LiMgHBr2 (P2/m)

This crystal was modelled from NaMgHCl2 (P2/m; itself a randomly generated crystal) by replacing Cl by Br, then replacing Na by Li.

GPAW relaxed the cell in PBEsol, with GPAW's PBE PAW data sets, plane waves to 550 eV, Gaussian smearing of 0.02 eV. That geometry also served for the hybrid PBEsol0 (VASP). A copy was also relaxed with the machine-learned potential MACE-MPA-0.

Computing times, on virtual CPUs of a shared server
Method | k-points | One run
PBEsol (GPAW) | 7×7×4 | 51 s on 2 CPUs
PBEsol0 (VASP) | 4×4×2 | not given
MACE-MPA-0 | n/a | under 1 s on 1 CPU
One run is the wall time to compute the 5-atom cell from scratch, at fixed geometry with those k-points, plus any analysis of its bands, orbitals and charges, which differs between methods.

The cell's proportions changed by 27% as it relaxed. A machine-learned potential finds that this structure, once disturbed, distorts and gains at least 72 meV per atom. The PBEsol0 k-mesh misses a band edge, which was reached by a step of 0.12 eV along the PBEsol bands. The formation energy's elemental references include the Br2 molecule.

The crystal is monoclinic (P2/m). Its primitive cell in JSON:
{"lattice_angstrom": [[3.7002, 0.0, -0.3017], [0.0, 3.7033, 0.0], [-1.1911, 0.0, 7.3333]], "species": ["H", "Li", "Mg", "Br", "Br"], "fractional": [[0.0, 0.5, 0.0], [0.0, 0.5, 0.5], [0.5, 0.5, 0.0], [0.618, 0.0, 0.2789], [0.382, 0.0, 0.7211]]}

At 0 K, MACE-MPA-0 finds it unstable, with imaginary vibration at the zone centre (down to 84i cm⁻¹).

Property | Method and value
Band gap (eV) | PBEsol gives 3.58, PBEsol0 gives 5.42
Formation energy (eV/atom) | PBEsol gives −1.115, MACE-MPA-0 gives −1.125
Volume per atom (Å³) | PBEsol gives 19.83, MACE-MPA-0 gives 20.68
Harmonic-mean electron mass (m_e) | PBEsol gives 0.515

In PBEsol the gap is indirect; the valence edge is mainly Br p and H s.